Relaxed structures: Cmc21 HfGeTe4(010) on Fddd Sc2Se3(001)

2 cells of HfGeTe4(010) on 2 of Sc2Se3(001), with [100] along [100]; the film is strained by −1.8% and −3.4% in the plane and +2.8% along its normal. The learned potential PET-MAD placed the film on the substrate, for up to three pairs of terminations. DFT then relaxed up to 6 Å on each side of the interface, with the rest of the substrate held and the rest of the film rigid, and the same atoms of each slab alone.

The interface (12 Ge, 12 Hf, 32 Sc, 48 Se and 48 Te atoms), relaxed in r2SCAN+rVV10:
152
Lattice="-4.448 6.2713 0 -8.8421 -6.2713 0 0 0 60.48" pbc="T T F"
Se -8.993 -1.657 6.551
Se -2.348 -1.657 6.551
Se -10.946 1.654 6.553
Se -4.301 1.654 6.553
Sc -4.424 -3.13 6.925
Sc -2.227 3.141 6.925
Sc -7.746 -3.133 8.41
Sc -9.968 0.005 8.419
Sc -3.323 0.005 8.419
Sc -5.549 3.138 8.41
Se -12.201 -1.516 8.562
Se -5.556 -1.516 8.562
Se -7.738 1.521 8.559
Se -1.093 1.521 8.559
Se -6.617 -4.666 10.369
Se -8.868 -1.605 10.369
Se -4.42 1.606 10.369
Se -6.671 4.666 10.369
Sc -4.422 -3.135 10.462
Sc -2.225 3.136 10.462
Se -9.957 -4.668 12.341
Sc -7.744 -3.136 12.318
Se -5.53 -1.603 12.341
Se -7.76 1.603 12.341
Sc -5.547 3.136 12.318
Se -3.333 4.668 12.341
Se -6.643 -4.688 14.228
Se -8.845 -1.583 14.228
Sc -6.645 0 14.201
Sc 0 0 14.201
Se -4.446 1.583 14.228
Se -6.648 4.688 14.228
Sc -4.421 -3.136 14.255
Sc -2.224 3.136 14.255
Se -9.921 -4.718 16.114
Sc -7.744 -3.136 16.138
Se -5.566 -1.554 16.114
Se -7.724 1.554 16.114
Sc -5.547 3.136 16.138
Se -3.369 4.718 16.114
Se -6.664 -4.689 18.092
Se -8.823 -1.582 18.092
Sc -6.645 0 18.068
Sc 0 0 18.068
Se -4.467 1.582 18.092
Se -6.626 4.689 18.092
Sc -7.744 -3.136 20.006
Se -5.544 -1.552 19.979
Sc -9.968 0 19.951
Sc -3.323 0 19.951
Se -7.746 1.552 19.979
Se -1.101 1.552 19.979
Sc -5.547 3.136 20.006
Se -3.347 4.719 19.979
Se -8.858 -1.532 21.865
Se -2.213 -1.532 21.865
Sc -6.645 0 21.889
Sc 0 0 21.889
Se -11.077 1.532 21.865
Se -4.432 1.532 21.865
Sc -3.31 0.011 23.745
Se -12.172 -1.531 23.849
Se -5.514 -1.528 23.815
Sc -9.973 -0.006 23.761
Se -7.766 1.534 23.818
Se -1.111 1.532 23.847
Se -6.633 -4.665 25.664
Se -8.839 -1.599 25.663
Sc -6.65 -0.004 25.743
Se -4.438 1.599 25.663
Sc -8.869 3.13 25.722
Se -6.648 4.677 25.663
Sc -11.057 -3.124 25.783
Sc -13.275 0.006 25.798
Sc -3.321 0 27.322
Sc -9.949 0.011 27.388
Se -12.058 -1.499 27.636
Se -5.413 -1.498 27.618
Se -7.81 1.543 27.578
Se -1.249 1.483 27.677
Te -6.275 -4.427 29.718
Te -8.469 -1.33 29.718
Te -8.19 -5.807 31.118
Te -10.406 -2.68 31.117
Te -5.115 -1.277 31.385
Te -7.352 1.849 31.365
Hf -9.831 0.092 31.932
Hf -7.596 -3.036 31.957
Te -2.484 0.59 33.144
Te -4.711 3.723 33.139
Ge -5.928 0.517 33.177
Ge -8.138 3.635 33.176
Ge -9.238 -4.201 33.923
Ge -11.463 -1.067 33.916
Te -8.013 -0.973 33.968
Te -10.234 2.159 33.967
Hf -4.28 1.674 35.181
Hf -6.503 4.809 35.181
Te -10.678 -2.866 35.712
Te -12.902 0.269 35.712
Te -4.853 -1.091 36.023
Te -7.077 2.045 36.023
Te -2.907 0.291 37.389
Te -5.131 3.427 37.389
Te -7.336 -2.841 38.05
Te -9.56 0.295 38.05
Te -9.27 -4.237 39.418
Te -11.493 -1.101 39.418
Te -4.035 -2.86 39.732
Te -6.258 0.276 39.732
Hf -6.473 -4.586 40.258
Hf -8.697 -1.45 40.258
Ge -4.8 -1.056 41.524
Te -1.366 -0.961 41.467
Ge -7.024 2.08 41.524
Te -3.59 2.175 41.467
Ge -10.324 -2.63 42.243
Ge -12.548 0.506 42.243
Te -6.907 -2.533 42.296
Te -9.13 0.602 42.296
Hf -3.163 0.118 43.504
Hf -5.388 3.253 43.504
Te -9.566 -4.434 44.035
Te -11.79 -1.298 44.035
Te -5.965 0.477 44.346
Te -8.189 3.612 44.346
Te -4.019 1.859 45.711
Te -6.243 4.995 45.711
Te -6.224 -4.408 46.372
Te -8.448 -1.273 46.372
Te -10.382 -2.669 47.741
Te -12.605 0.466 47.741
Te -5.146 -1.292 48.054
Te -7.371 1.844 48.054
Hf -7.585 -3.018 48.58
Hf -9.809 0.118 48.58
Ge -3.698 -2.617 49.838
Ge -5.922 0.518 49.838
Te -2.479 0.599 49.761
Te -4.703 3.735 49.761
Ge -9.233 -4.19 50.549
Ge -11.457 -1.054 50.549
Te -5.783 -4.099 50.612
Te -8.007 -0.964 50.612
Hf -4.288 1.67 51.801
Hf -6.512 4.806 51.801
Te -8.434 -5.98 52.354
Te -10.658 -2.844 52.354
Te -4.88 -1.102 52.683
Te -7.104 2.034 52.683
Te -2.893 0.297 53.973
Te -5.117 3.433 53.973

The strained slab of Cmc21 HfGeTe4(010) alone (12 Ge, 12 Hf and 48 Te atoms), relaxed in r2SCAN+rVV10:
72
Lattice="-4.448 6.2713 0 -8.8421 -6.2713 0 0 0 38.4" pbc="T T F"
Te -8.424 -1.268 7.097
Te -10.648 1.868 7.097
Te -10.399 -2.667 8.379
Te -12.623 0.469 8.379
Te -5.131 -1.288 8.702
Te -7.355 1.848 8.702
Hf -7.599 -3.039 9.268
Hf -9.823 0.097 9.268
Ge -5.926 0.505 10.503
Te -2.486 0.588 10.459
Ge -8.15 3.641 10.503
Te -4.71 3.724 10.459
Ge -9.241 -4.204 11.234
Ge -11.465 -1.068 11.234
Te -8.011 -0.974 11.302
Te -10.235 2.161 11.302
Hf -4.281 1.673 12.497
Hf -6.505 4.809 12.497
Te -10.682 -2.869 13.025
Te -12.906 0.267 13.025
Te -4.858 -1.094 13.336
Te -7.082 2.042 13.336
Te -2.911 0.289 14.701
Te -5.136 3.424 14.701
Te -7.34 -2.843 15.362
Te -9.564 0.293 15.362
Te -9.274 -4.24 16.731
Te -11.498 -1.104 16.731
Te -4.039 -2.862 17.044
Te -6.263 0.273 17.044
Hf -6.477 -4.588 17.57
Hf -8.701 -1.453 17.57
Ge -4.804 -1.059 18.837
Te -1.371 -0.963 18.779
Ge -7.028 2.077 18.837
Te -3.595 2.172 18.779
Ge -10.329 -2.632 19.555
Te -6.911 -2.536 19.609
Ge -12.553 0.503 19.555
Te -9.135 0.6 19.609
Hf -3.168 0.115 20.817
Hf -5.392 3.251 20.817
Te -9.57 -4.437 21.347
Te -11.794 -1.301 21.347
Te -5.97 0.474 21.658
Te -8.194 3.61 21.658
Te -4.024 1.856 23.024
Te -6.248 4.992 23.024
Te -6.228 -4.411 23.685
Te -8.452 -1.275 23.685
Te -10.386 -2.672 25.053
Te -12.61 0.464 25.053
Te -5.151 -1.294 25.367
Te -7.375 1.841 25.367
Hf -7.589 -3.021 25.893
Hf -9.813 0.115 25.893
Te -2.483 0.597 27.074
Te -4.707 3.732 27.074
Ge -3.703 -2.62 27.151
Ge -5.927 0.516 27.151
Ge -9.237 -4.193 27.861
Te -5.788 -4.102 27.924
Ge -11.461 -1.057 27.861
Te -8.012 -0.966 27.924
Hf -4.292 1.668 29.114
Hf -6.516 4.803 29.114
Te -8.438 -5.982 29.667
Te -10.662 -2.847 29.667
Te -4.885 -1.104 29.996
Te -7.109 2.031 29.996
Te -2.898 0.295 31.286
Te -5.122 3.43 31.286
